Relaxed structures from a DFT study of these cases:
- (cyclopentadienyl)trimethoxohafnium adsorbed on a full inhibitor layer of acetic acid (bound by AcOH + NH2* → C2H3O2* + NH3; 4.3 per nm²) on amorphous Si3N4 with 4.3 NH2 and 4.3 NH per nm²
- the reaction N-H* + HfCp(OMe)3 → N-Hf(C5H5)(OMe)2* + MeOH (HfCp(OMe)3 = (cyclopentadienyl)trimethoxohafnium) at a full inhibitor layer of acetic acid (bound by AcOH + NH2* → C2H3O2* + NH3; 4.3 per nm²) on amorphous Si3N4 with 4.3 NH2 and 4.3 NH per nm²
- the reaction [C2H3O2]* + HfCp(OMe)3 → OMe* + [C2H3O2]Hf(C5H5)(OMe)2 (HfCp(OMe)3 = (cyclopentadienyl)trimethoxohafnium) at a full inhibitor layer of acetic acid (bound by AcOH + NH2* → C2H3O2* + NH3; 4.3 per nm²) on amorphous Si3N4 with 4.3 NH2 and 4.3 NH per nm²
- (cyclopentadienyl)trimethoxohafnium adsorbed on a full inhibitor layer of acetic acid (bound by AcOH + NH2* → C2H3O2* + NH3; 4.3 per nm²), less one molecule per cell, on amorphous Si3N4 with 4.3 NH2 and 4.3 NH per nm²
- the reaction N-H* + HfCp(OMe)3 → N-Hf(C5H5)(OMe)2* + MeOH (HfCp(OMe)3 = (cyclopentadienyl)trimethoxohafnium) at a full inhibitor layer of acetic acid (bound by AcOH + NH2* → C2H3O2* + NH3; 4.3 per nm²), less one molecule per cell, on amorphous Si3N4 with 4.3 NH2 and 4.3 NH per nm²
- the reaction [C2H3O2]* + HfCp(OMe)3 → OMe* + [C2H3O2]Hf(C5H5)(OMe)2 (HfCp(OMe)3 = (cyclopentadienyl)trimethoxohafnium) at a full inhibitor layer of acetic acid (bound by AcOH + NH2* → C2H3O2* + NH3; 4.3 per nm²), less one molecule per cell, on amorphous Si3N4 with 4.3 NH2 and 4.3 NH per nm²

They can include metastable forms and reference structures, such as a clean host or a free molecule. Learned potentials proposed many of the starting structures, and made any amorphous part.

A slab (C18H47HfN41O13Si31), relaxed in r2SCAN+rVV10 with the first 39 atoms held:
151
Lattice="10.7284 0 0 0.5929 10.8538 0 0 0 30" pbc="T T F"
H 2.188 4.547 6
H 5.754 2.33 6.18
H 10.494 4.261 6.169
H 3.997 7.335 6.398
H 6.981 8.052 6.417
H 3.483 2.948 6.589
H 6.258 10.457 6.727
H 5.228 4.859 6.786
Si 1.007 4.577 6.898
H 1.956 8.568 7.009
H 10.335 1.802 7.178
N 3.734 6.919 7.282
Si 5.192 1.868 7.478
N 3.711 2.662 7.536
N 8.811 6.255 7.483
H 2.967 10.382 7.474
N 5.474 0.144 7.553
H 8.732 0.884 7.606
H 11.187 8.916 7.608
N 0.959 6.191 7.706
Si 7.428 7.49 7.714
N 8.138 0.096 7.828
Si 4.791 5.75 7.882
Si 2.231 7.385 7.867
N 10.335 8.554 8.019
N 1.193 3.546 8.275
Si 10.277 6.88 8.401
N 3.258 10.443 8.433
Si 10.619 2.415 8.501
N 6.178 6.616 8.522
Si 6.697 0.455 8.707
N 6.376 2.136 8.839
Si 2.889 3.427 8.774
Si 9.291 9.658 8.783
Si 8.696 4.95 8.914
N 7.897 8.588 8.904
N 9.094 3.269 8.985
N 3.942 4.813 9.137
N 2.371 7.853 9.543
Si 2.262 0.794 9.616
N 0.538 1.145 9.576
Si 3.488 9.258 9.632
Si 7.494 3.037 9.835
N 9.796 5.959 9.791
N 7.269 4.742 9.879
N 3.078 2.266 9.993
N 4.982 8.629 10.015
Si 6.638 8.916 10.038
Si 6.42 6.199 10.213
N 7.107 10.529 10.348
N 9.642 10.514 10.318
Si 3.926 5.095 10.828
N 3.425 10.559 10.802
Si 10.519 0.26 10.903
Si 1.962 7.066 11.1
N 7.056 7.582 11.08
N 5.009 6.291 11.236
N 2.289 5.332 11.267
N 7.777 2.498 11.472
Si 10.019 5.745 11.456
Si 8.423 10.303 11.519
Si 3.667 2.46 11.608
N 4.656 3.804 11.632
Si 4.701 7.94 11.636
N 0.964 9.679 11.61
N 11.107 7.046 11.747
N 10.494 4.096 11.827
N 3.033 7.994 12.135
N 4.755 1.27 12.16
Si 4.39 10.713 12.246
N 10.474 1.352 12.296
Si 9.417 2.745 12.281
Si 1.429 4.23 12.324
Si 10.648 8.561 12.429
N 8.969 8.841 12.375
Si 6.449 1.733 12.505
N 8.702 5.997 12.522
Si 7.93 7.492 12.515
N 2.219 2.705 12.56
H 4.933 4.113 12.56
N 5.264 9.284 12.591
Si 2.149 9.364 12.833
N 7.327 0.333 12.871
Si 1.289 1.388 13.21
N 2.946 10.84 13.289
H 8.741 5.489 13.4
H 5.719 9.198 13.488
H 7.661 0.12 13.799
O 6.282 2.768 13.813
O 1.261 4.957 13.848
O 9.031 3.103 13.86
O 6.927 7.569 13.85
N 0.879 8.801 13.867
O 3.44 5.365 14.128
C 2.298 5.435 14.538
H 0.963 8.13 14.616
O 0.866 1.756 14.756
C 5.606 2.361 14.925
C 7.003 6.935 15.046
H 9.684 9.798 15.049
O 5.245 1.215 15.066
C 9.083 2.663 15.12
H 4.957 6.546 15.335
O 8.715 1.536 15.421
H 4.675 4.184 15.386
O 7.96 6.278 15.372
H 10.326 4.295 15.613
H 7.08 10.311 15.613
H 3.105 0.268 15.78
C 1.716 1.835 15.838
C 5.75 7.109 15.837
C 5.355 3.479 15.868
C 1.918 6.043 15.851
H 0.867 6.329 15.881
H 5.457 8.158 15.856
C 9.16 9.567 15.964
C 9.547 3.695 16.078
H 6.289 4.002 16.076
H 2.567 6.891 16.07
H 2.056 10.602 16.219
O 2.011 2.911 16.284
H 8.708 4.359 16.298
C 7.8 9.828 16.259
C 2.211 0.526 16.353
H 2.078 5.279 16.615
H 4.915 3.1 16.782
H 5.894 6.739 16.849
H 9.9 3.226 16.991
C 9.752 8.984 17.107
H 10.79 8.703 17.212
H 2.487 0.638 17.397
C 7.557 9.408 17.59
Hf 8.514 0.581 17.697
O 7.316 2.14 17.712
O 10.389 1.139 17.841
C 8.764 8.887 18.109
H 6.62 9.494 18.122
H 7.154 4.072 18.401
H 1.109 2.317 18.7
C 6.93 3.041 18.708
H 5.851 2.979 18.899
C 0.456 1.474 18.951
H 8.916 8.52 19.112
H 1.088 0.626 19.244
O 8.386 0.504 19.641
H 7.454 2.848 19.652
H 10.566 1.74 19.814
C 7.565 0.121 20.695
H 6.595 0.635 20.655
H 7.961 9.893 20.683
H 8.034 0.365 21.655

A slab (C18H47HfN41O13Si31), relaxed in r2SCAN+rVV10 with the first 39 atoms held:
151
Lattice="10.7284 0 0 0.5929 10.8538 0 0 0 30" pbc="T T F"
H 2.188 4.547 6
H 5.754 2.33 6.18
H 10.494 4.261 6.169
H 3.997 7.335 6.398
H 6.981 8.052 6.417
H 3.483 2.948 6.589
H 6.258 10.457 6.727
H 5.228 4.859 6.786
Si 1.007 4.577 6.898
H 1.956 8.568 7.009
H 10.335 1.802 7.178
N 3.734 6.919 7.282
Si 5.192 1.868 7.478
N 3.711 2.662 7.536
N 8.811 6.255 7.483
H 2.967 10.382 7.474
N 5.474 0.144 7.553
H 8.732 0.884 7.606
H 11.187 8.916 7.608
N 0.959 6.191 7.706
Si 7.428 7.49 7.714
N 8.138 0.096 7.828
Si 4.791 5.75 7.882
Si 2.231 7.385 7.867
N 10.335 8.554 8.019
N 1.193 3.546 8.275
Si 10.277 6.88 8.401
N 3.258 10.443 8.433
Si 10.619 2.415 8.501
N 6.178 6.616 8.522
Si 6.697 0.455 8.707
N 6.376 2.136 8.839
Si 2.889 3.427 8.774
Si 9.291 9.658 8.783
Si 8.696 4.95 8.914
N 7.897 8.588 8.904
N 9.094 3.269 8.985
N 3.942 4.813 9.137
N 2.371 7.853 9.543
Si 2.263 0.794 9.617
N 0.54 1.142 9.569
Si 3.484 9.26 9.636
Si 7.491 3.038 9.836
N 9.795 5.963 9.79
N 7.27 4.745 9.881
N 3.083 2.264 9.991
N 4.979 8.632 10.016
Si 6.635 8.921 10.033
Si 6.42 6.201 10.214
N 7.108 10.531 10.342
N 9.646 10.509 10.311
Si 3.933 5.088 10.83
N 3.418 10.56 10.812
Si 10.518 0.261 10.896
Si 1.969 7.064 11.102
N 7.042 7.592 11.087
N 5.011 6.288 11.239
N 2.298 5.332 11.276
N 7.768 2.5 11.474
Si 10.025 5.748 11.452
Si 8.427 10.3 11.51
Si 3.667 2.454 11.606
N 4.661 3.796 11.636
Si 4.711 7.942 11.637
N 0.963 9.688 11.627
N 0.386 7.045 11.748
N 10.5 4.101 11.81
N 3.039 7.992 12.137
N 4.747 1.264 12.172
N 10.465 1.361 12.271
Si 9.413 2.756 12.269
Si 1.429 4.223 12.314
Si 4.382 10.711 12.263
Si 10.654 8.558 12.433
N 8.978 8.837 12.36
Si 6.444 1.722 12.509
N 2.211 2.695 12.545
N 8.71 6.004 12.515
Si 7.938 7.495 12.51
H 4.908 4.099 12.575
N 5.254 9.282 12.606
Si 2.151 9.36 12.843
N 7.323 0.321 12.856
Si 1.279 1.387 13.186
N 2.937 10.842 13.315
H 8.665 5.444 13.361
H 5.763 9.222 13.476
H 7.628 0.107 13.795
O 6.272 2.728 13.842
O 9.074 3.175 13.846
O 1.282 4.903 13.868
O 6.988 7.608 13.879
N 0.891 8.771 13.878
O 3.488 5.145 14.168
C 2.353 5.247 14.587
H 1.017 8.04 14.564
O 0.745 1.699 14.713
C 6.844 6.789 14.947
C 5.743 2.21 14.989
O 5.468 1.04 15.101
C 8.996 2.614 15.067
H 4.772 6.655 15.14
O 7.624 5.898 15.188
H 9.225 9.601 15.231
O 8.567 1.503 15.268
H 9.414 7.836 15.321
H 4.798 3.96 15.684
C 5.603 7.084 15.709
H 5.453 8.157 15.812
C 1.415 1.709 15.894
H 10.458 3.916 15.882
C 9.297 8.751 15.915
C 5.552 3.252 16.037
C 2.01 5.752 15.956
H 0.981 6.104 16.014
O 2.331 2.458 16.111
C 9.462 3.55 16.135
H 6.474 3.819 16.181
H 8.805 4.42 16.156
H 2.709 6.533 16.254
H 10.21 8.884 16.511
H 4.291 10.507 16.476
H 1.62 10.577 16.456
H 2.128 4.913 16.647
H 5.645 6.613 16.69
O 8.166 8.646 16.721
C 0.823 0.725 16.847
H 10.466 0.832 16.853
H 5.216 2.787 16.959
H 9.462 3.054 17.103
H 8.171 0.871 17.492
C 4.328 10.258 17.542
H 1.242 0.839 17.843
O 5.475 9.534 17.842
H 3.439 9.675 17.809
H 3.702 0.35 18.099
H 7.736 5.697 18.11
Hf 7.266 9.088 18.37
C 7.984 0.405 18.451
H 10.315 9.879 18.694
H 6.018 1.261 19.036
C 7.303 5.963 19.083
C 9.38 10.267 19.073
H 6.354 5.425 19.193
O 7.094 7.339 19.18
C 6.841 0.598 19.255
H 7.98 5.613 19.871
C 8.733 9.851 20.258
C 7.518 10.573 20.366
H 9.081 9.093 20.942
H 6.79 10.476 21.158

A slab (C18H47HfN41O13Si31), relaxed in r2SCAN+rVV10 with the first 39 atoms held:
151
Lattice="10.7284 0 0 0.5929 10.8538 0 0 0 30" pbc="T T F"
H 2.188 4.547 6
H 5.754 2.33 6.18
H 10.494 4.261 6.169
H 3.997 7.335 6.398
H 6.981 8.052 6.417
H 3.483 2.948 6.589
H 6.258 10.457 6.727
H 5.228 4.859 6.786
Si 1.007 4.577 6.898
H 1.956 8.568 7.009
H 10.335 1.802 7.178
N 3.734 6.919 7.282
Si 5.192 1.868 7.478
N 3.711 2.662 7.536
N 8.811 6.255 7.483
H 2.967 10.382 7.474
N 5.474 0.144 7.553
H 8.732 0.884 7.606
H 11.187 8.916 7.608
N 0.959 6.191 7.706
Si 7.428 7.49 7.714
N 8.138 0.096 7.828
Si 4.791 5.75 7.882
Si 2.231 7.385 7.867
N 10.335 8.554 8.019
N 1.193 3.546 8.275
Si 10.277 6.88 8.401
N 3.258 10.443 8.433
Si 10.619 2.415 8.501
N 6.178 6.616 8.522
Si 6.697 0.455 8.707
N 6.376 2.136 8.839
Si 2.889 3.427 8.774
Si 9.291 9.658 8.783
Si 8.696 4.95 8.914
N 7.897 8.588 8.904
N 9.094 3.269 8.985
N 3.942 4.813 9.137
N 2.371 7.853 9.543
Si 2.262 0.796 9.616
N 0.538 1.146 9.576
Si 3.486 9.26 9.634
Si 7.495 3.036 9.836
N 9.796 5.959 9.79
N 7.27 4.741 9.882
N 3.079 2.268 9.995
N 4.982 8.635 10.02
Si 6.639 8.916 10.037
Si 6.419 6.198 10.213
N 7.107 10.529 10.342
N 9.643 10.518 10.319
Si 3.924 5.096 10.829
N 3.423 10.561 10.803
Si 10.52 0.264 10.906
Si 1.959 7.068 11.103
N 7.057 7.579 11.076
N 5.007 6.293 11.233
N 2.288 5.335 11.271
N 7.777 2.487 11.472
Si 10.021 5.747 11.454
Si 8.423 10.314 11.516
Si 3.665 2.461 11.612
N 4.652 3.806 11.637
Si 4.699 7.941 11.636
N 0.961 9.682 11.615
N 11.102 7.052 11.748
N 10.497 4.097 11.821
N 3.032 7.994 12.137
N 4.754 1.27 12.168
Si 4.388 10.714 12.246
N 10.475 1.356 12.298
Si 9.418 2.749 12.287
Si 1.429 4.231 12.329
Si 10.641 8.567 12.435
N 8.959 8.849 12.38
Si 6.451 1.737 12.512
N 8.7 6 12.518
Si 7.926 7.495 12.513
N 2.218 2.704 12.564
H 4.914 4.117 12.569
N 5.272 9.286 12.591
Si 2.147 9.363 12.836
N 7.369 0.366 12.877
Si 1.287 1.386 13.212
N 2.948 10.837 13.293
H 8.751 5.481 13.387
H 5.625 9.171 13.53
O 6.279 2.78 13.813
O 6.903 7.552 13.839
H 8.01 10.79 13.787
O 9.052 3.163 13.858
O 1.265 4.946 13.855
N 0.879 8.799 13.869
O 3.444 5.363 14.152
C 2.3 5.417 14.557
H 0.949 8.129 14.621
O 0.859 1.73 14.763
C 5.635 2.354 14.935
H 9.713 10.079 14.978
O 5.298 1.2 15.075
C 9.036 2.779 15.138
C 7.111 7.06 15.084
H 4.822 4.241 15.393
H 5.08 6.567 15.419
O 8.17 6.599 15.427
O 8.65 1.672 15.474
H 9.34 4.824 15.671
C 1.737 1.769 15.823
H 7.14 10.326 15.803
C 5.401 3.463 15.894
C 1.907 6 15.878
H 0.852 6.272 15.909
C 5.871 7.14 15.913
C 9.299 9.752 15.918
H 3.149 0.23 15.973
H 5.538 8.178 15.972
C 9.503 3.831 16.076
H 2.545 6.852 16.111
H 2.058 10.509 16.052
O 2.133 2.828 16.231
H 10.577 3.677 16.215
H 6.363 3.883 16.193
C 7.953 9.863 16.345
C 2.15 0.439 16.363
H 2.078 5.227 16.631
H 4.865 3.097 16.762
H 6.063 6.758 16.912
H 9.011 3.713 17.038
H 11.109 8.987 16.964
C 10.045 9.176 16.97
H 2.207 0.502 17.448
Hf 8.651 0.662 17.736
O 10.438 1.504 17.743
C 7.874 9.351 17.663
O 7.23 2.011 17.834
C 9.167 8.933 18.047
H 6.988 9.321 18.282
H 1.447 2.125 18.664
H 10.855 3.296 18.685
H 5.403 1.99 18.794
C 0.36 2.225 18.758
H 6.263 3.539 18.813
C 6.397 2.452 18.869
H 9.443 8.523 19.006
O 8.652 0.519 19.673
H 10.781 1.876 19.75
H 6.82 2.207 19.851
H 8.419 9.763 20.673
C 8.999 10.679 20.852
H 9.94 10.391 21.338
H 7.842 0.446 21.557

A slab (C10H33N41O10Si31), relaxed in r2SCAN+rVV10 with the first 39 atoms held:
125
Lattice="10.7284 0 0 0.5929 10.8538 0 0 0 25" pbc="T T F"
H 2.188 4.547 6
H 5.754 2.33 6.18
H 10.494 4.261 6.169
H 3.997 7.335 6.398
H 6.981 8.052 6.418
H 3.483 2.948 6.589
H 6.258 10.457 6.727
H 5.228 4.859 6.786
Si 1.007 4.577 6.898
H 1.956 8.568 7.009
H 10.335 1.802 7.179
N 3.734 6.919 7.282
Si 5.192 1.868 7.478
N 3.711 2.662 7.536
N 8.811 6.255 7.483
H 2.967 10.382 7.474
N 5.474 0.144 7.553
H 8.732 0.884 7.606
H 11.187 8.916 7.608
N 0.959 6.191 7.706
Si 7.428 7.49 7.714
N 8.138 0.096 7.828
Si 4.791 5.75 7.882
Si 2.231 7.385 7.867
N 10.335 8.554 8.019
N 1.193 3.546 8.275
Si 10.277 6.88 8.401
N 3.258 10.443 8.433
Si 10.619 2.415 8.501
N 6.178 6.616 8.522
Si 6.697 0.455 8.707
N 6.376 2.136 8.839
Si 2.889 3.427 8.774
Si 9.291 9.658 8.783
Si 8.696 4.95 8.914
N 7.897 8.588 8.904
N 9.094 3.269 8.985
N 3.942 4.813 9.137
N 2.371 7.853 9.543
Si 2.26 0.793 9.617
N 0.537 1.144 9.575
Si 3.485 9.259 9.635
Si 7.494 3.037 9.839
N 9.795 5.962 9.79
N 7.269 4.744 9.88
N 3.079 2.264 9.989
N 4.978 8.627 10.012
Si 6.632 8.919 10.031
Si 6.418 6.2 10.213
N 7.103 10.53 10.343
N 9.642 10.513 10.315
Si 3.932 5.091 10.83
N 3.417 10.558 10.807
Si 10.516 0.262 10.903
Si 1.97 7.066 11.102
N 7.041 7.59 11.087
N 5.011 6.288 11.239
N 2.299 5.334 11.272
N 7.775 2.504 11.479
Si 10.031 5.747 11.452
Si 8.42 10.297 11.513
Si 3.668 2.456 11.601
N 4.66 3.798 11.635
Si 4.711 7.941 11.638
N 0.965 9.686 11.619
N 0.387 7.047 11.748
N 10.508 4.103 11.819
N 3.038 7.996 12.136
N 4.75 1.264 12.156
N 10.468 1.359 12.29
Si 9.42 2.762 12.281
Si 1.439 4.23 12.325
Si 4.382 10.711 12.255
Si 10.654 8.561 12.432
N 8.979 8.834 12.357
Si 6.442 1.716 12.5
N 2.22 2.7 12.55
N 8.709 5.995 12.513
Si 7.946 7.49 12.502
H 4.906 4.104 12.573
N 5.246 9.282 12.607
Si 2.148 9.362 12.842
N 7.289 0.297 12.865
Si 1.285 1.391 13.197
N 2.939 10.843 13.303
H 8.718 5.464 13.379
H 5.838 9.257 13.422
H 7.77 0.234 13.758
O 6.281 2.722 13.835
O 9.085 3.167 13.861
O 1.299 4.943 13.857
O 6.979 7.598 13.866
N 0.879 8.79 13.876
O 3.496 5.251 14.186
C 2.348 5.361 14.569
H 0.979 8.093 14.598
O 0.861 1.77 14.743
C 5.661 2.272 14.965
C 6.978 6.905 15.023
O 5.265 1.138 15.082
C 9.002 2.525 15.05
O 8.632 1.383 15.168
O 7.847 6.122 15.322
H 4.893 6.867 15.306
H 4.838 4.104 15.604
C 1.668 1.807 15.844
C 5.774 7.224 15.848
C 1.969 5.975 15.883
H 0.905 6.202 15.934
H 2.758 0.031 15.998
C 5.529 3.349 15.988
H 10.416 3.765 16.018
H 5.681 8.305 15.97
H 6.489 3.841 16.144
H 2.569 6.867 16.059
O 2.112 2.852 16.241
C 9.396 3.414 16.183
H 8.759 4.298 16.197
H 1.628 10.676 16.333
C 1.89 0.479 16.489
H 2.205 5.247 16.661
H 5.837 6.732 16.814
H 5.14 2.933 16.913
H 9.327 2.87 17.121
H 2.113 0.614 17.545

A slab (C18H47HfN41O13Si31), relaxed in r2SCAN+rVV10 with the first 39 atoms held:
151
Lattice="10.7284 0 0 0.5929 10.8538 0 0 0 30" pbc="T T F"
H 2.188 4.547 6
H 5.754 2.33 6.18
H 10.494 4.261 6.169
H 3.997 7.335 6.398
H 6.981 8.052 6.417
H 3.483 2.948 6.589
H 6.258 10.457 6.727
H 5.228 4.859 6.786
Si 1.007 4.577 6.898
H 1.956 8.568 7.009
H 10.335 1.802 7.178
N 3.734 6.919 7.282
Si 5.192 1.868 7.478
N 3.711 2.662 7.536
N 8.811 6.255 7.483
H 2.967 10.382 7.474
N 5.474 0.144 7.553
H 8.732 0.884 7.606
H 11.187 8.916 7.608
N 0.959 6.191 7.706
Si 7.428 7.49 7.714
N 8.138 0.096 7.828
Si 4.791 5.75 7.882
Si 2.231 7.385 7.867
N 10.335 8.554 8.019
N 1.193 3.546 8.275
Si 10.277 6.88 8.401
N 3.258 10.443 8.433
Si 10.619 2.415 8.501
N 6.178 6.616 8.522
Si 6.697 0.455 8.707
N 6.376 2.136 8.839
Si 2.889 3.427 8.774
Si 9.291 9.658 8.783
Si 8.696 4.95 8.914
N 7.897 8.588 8.904
N 9.094 3.269 8.985
N 3.942 4.813 9.137
N 2.371 7.853 9.543
Si 2.261 0.794 9.615
N 0.539 1.143 9.572
Si 3.477 9.263 9.639
Si 7.485 3.038 9.837
N 9.792 5.97 9.794
N 7.277 4.751 9.901
N 3.089 2.26 9.982
N 4.975 8.631 10.01
Si 6.627 8.924 10.025
Si 6.41 6.205 10.213
N 7.113 10.529 10.344
N 9.656 10.502 10.305
Si 3.932 5.084 10.834
N 3.403 10.561 10.811
Si 10.53 0.243 10.9
Si 1.974 7.072 11.104
N 7.029 7.599 11.096
N 5.005 6.292 11.24
N 2.295 5.334 11.257
N 7.756 2.484 11.467
Si 10.046 5.757 11.457
Si 8.443 10.293 11.5
Si 3.667 2.444 11.599
N 4.664 3.785 11.633
Si 4.704 7.95 11.642
N 0.965 9.674 11.64
N 10.503 4.1 11.781
N 0.396 7.051 11.754
N 3.033 8.005 12.144
N 4.731 1.241 12.163
Si 9.413 2.753 12.232
N 10.449 1.352 12.272
Si 1.433 4.217 12.29
Si 4.337 10.704 12.279
N 8.997 8.836 12.361
Si 6.424 1.688 12.502
N 2.197 2.681 12.514
Si 7.955 7.514 12.497
Si 10.671 8.554 12.476
H 4.901 4.092 12.576
N 8.794 6.06 12.601
N 5.194 9.273 12.66
N 7.304 0.282 12.852
Si 2.118 9.344 12.904
H 8.363 5.296 13.11
Si 1.264 1.393 13.191
H 6.005 9.379 13.251
N 2.899 10.843 13.322
H 7.703 0.142 13.772
O 9.036 3.275 13.764
O 6.235 2.644 13.869
O 1.346 4.852 13.86
O 7.052 7.702 13.898
O 3.572 5.141 14.03
N 0.875 8.712 13.95
C 2.473 5.131 14.539
O 6.633 5.574 14.466
C 6.395 6.75 14.597
O 0.684 1.746 14.715
H 9.674 6.846 14.864
H 4.486 7.559 14.933
O 5.482 0.872 15.039
C 5.72 2.055 14.988
C 8.823 2.77 14.988
O 8.539 1.623 15.205
C 5.382 7.335 15.522
O 2.643 2.234 15.687
O 9.899 7.192 15.744
C 1.468 1.977 15.787
H 5.365 4.015 15.763
H 8.097 4.529 15.832
H 4.183 10.347 15.816
H 9.855 4.411 15.88
H 5.736 8.276 15.941
C 8.93 3.848 16.017
C 2.23 5.397 15.983
Hf 0.606 8.957 16.02
C 5.538 3.004 16.124
H 1.198 5.674 16.174
H 8.079 8.095 16.201
H 2.904 6.175 16.332
H 5.128 6.617 16.297
O 2.222 9.953 16.286
O 9.808 10.033 16.389
H 2.474 4.483 16.529
H 8.205 6.352 16.623
C 8.724 7.307 16.582
H 4.719 2.65 16.742
H 6.456 2.99 16.715
C 3.548 10.151 16.683
H 7.89 10.699 16.684
H 10.505 1.411 16.983
H 8.864 3.442 17.022
C 0.72 1.943 17.083
H 3.919 9.273 17.227
C 8.819 10.547 17.239
H 3.038 0.162 17.35
H 0.528 2.971 17.399
H 8.532 0.66 17.648
H 9.084 7.554 17.578
H 2.352 7.744 17.7
H 1.349 1.482 17.842
C 1.316 7.805 18.032
H 8.653 9.858 18.075
H 0.776 5.636 18.282
C 0.618 6.665 18.569
H 1.212 9.957 18.7
C 0.829 8.948 18.775
C 10.443 7.103 19.517
C 10.561 8.517 19.634
H 9.745 6.483 20.062
H 9.98 9.146 20.294

A slab (C17H43HfN41O12Si31), relaxed in r2SCAN+rVV10 with the first 39 atoms held:
145
Lattice="10.7284 0 0 0.5929 10.8538 0 0 0 30" pbc="T T F"
H 2.188 4.547 6
H 5.754 2.33 6.18
H 10.494 4.261 6.169
H 3.997 7.335 6.398
H 6.981 8.052 6.417
H 3.483 2.948 6.589
H 6.258 10.457 6.727
H 5.228 4.859 6.786
Si 1.007 4.577 6.898
H 1.956 8.568 7.009
H 10.335 1.802 7.178
N 3.734 6.919 7.282
Si 5.192 1.868 7.478
N 3.711 2.662 7.536
N 8.811 6.255 7.483
H 2.967 10.382 7.474
N 5.474 0.144 7.553
H 8.732 0.884 7.606
H 11.187 8.916 7.608
N 0.959 6.191 7.706
Si 7.428 7.49 7.714
N 8.138 0.096 7.828
Si 4.791 5.75 7.882
Si 2.231 7.385 7.867
N 10.335 8.554 8.019
N 1.193 3.546 8.275
Si 10.277 6.88 8.401
N 3.258 10.443 8.433
Si 10.619 2.415 8.501
N 6.178 6.616 8.522
Si 6.697 0.455 8.707
N 6.376 2.136 8.839
Si 2.889 3.427 8.774
Si 9.291 9.658 8.783
Si 8.696 4.95 8.914
N 7.897 8.588 8.904
N 9.094 3.269 8.985
N 3.942 4.813 9.137
N 2.371 7.853 9.543
Si 2.259 0.793 9.615
N 0.538 1.148 9.575
Si 3.474 9.263 9.642
Si 7.487 3.039 9.838
N 9.798 5.962 9.795
N 7.273 4.749 9.889
N 3.083 2.261 9.983
N 4.972 8.632 10.007
Si 6.623 8.925 10.022
Si 6.412 6.205 10.214
N 7.108 10.529 10.343
N 9.65 10.519 10.3
Si 3.934 5.081 10.832
N 3.402 10.563 10.813
Si 10.525 0.253 10.898
Si 1.978 7.064 11.101
N 7.01 7.61 11.106
N 2.293 5.324 11.247
N 5.006 6.287 11.233
N 7.76 2.495 11.476
Si 10.042 5.753 11.46
Si 8.439 10.291 11.493
Si 3.67 2.435 11.594
N 4.666 3.778 11.626
Si 4.714 7.945 11.642
N 0.961 9.673 11.613
N 10.523 4.114 11.84
N 0.401 7.041 11.762
N 4.737 1.232 12.147
N 3.035 8.008 12.132
N 10.45 1.357 12.283
Si 9.415 2.762 12.259
Si 1.458 4.225 12.317
N 8.994 8.829 12.33
Si 4.338 10.698 12.283
Si 10.662 8.553 12.445
Si 6.426 1.684 12.493
N 2.213 2.673 12.535
N 8.731 6.025 12.531
Si 7.952 7.506 12.501
H 4.94 4.087 12.556
N 5.19 9.267 12.67
N 7.302 0.276 12.852
Si 2.117 9.342 12.874
Si 1.267 1.384 13.204
H 8.494 5.334 13.232
H 6.035 9.396 13.205
N 2.893 10.83 13.321
H 7.784 0.195 13.742
O 9.033 3.282 13.794
O 3.708 5.4 13.849
O 6.232 2.629 13.873
O 1.531 4.816 13.916
O 7.088 7.74 13.915
N 0.858 8.735 13.918
C 2.741 5.038 14.48
O 0.683 1.733 14.733
O 6.776 5.7 14.789
C 6.492 6.874 14.756
O 5.354 0.86 14.964
C 5.713 2.012 14.974
C 8.808 2.784 15.019
H 4.543 7.594 15.041
O 8.482 1.646 15.23
H 0.396 6 15.482
H 7.525 10.145 15.545
C 5.471 7.539 15.619
C 1.447 1.764 15.847
O 2.653 1.776 15.803
H 5.689 3.937 15.93
H 8.255 4.623 15.881
C 2.83 4.716 15.93
H 5.763 8.557 15.866
Hf 11.16 8.976 15.915
H 3.225 3.703 15.976
H 9.973 4.276 15.963
O 9.527 9.979 15.954
C 8.984 3.834 16.062
C 5.692 2.881 16.187
H 3.985 10.235 16.209
H 1.877 4.721 16.444
H 3.549 5.374 16.41
C 10.997 6.596 16.373
H 8.799 6.931 16.417
C 8.208 10.085 16.394
H 5.299 6.945 16.515
O 1.962 10.026 16.458
H 6.604 2.661 16.746
H 4.843 2.594 16.803
C 9.77 7.1 16.86
H 7.481 0.141 16.986
H 10.389 1.433 16.992
H 7.923 9.219 17.006
C 3.259 9.978 16.985
C 0.647 1.878 17.107
H 8.853 3.419 17.058
H 2.358 6.916 17.112
C 1.3 7.088 17.22
H 0.531 2.937 17.349
H 3.487 8.982 17.385
H 3.373 10.706 17.796
H 1.196 1.408 17.918
C 10.04 7.885 18.004
C 0.7 7.879 18.224
H 9.312 8.433 18.583
H 1.225 8.421 18.997
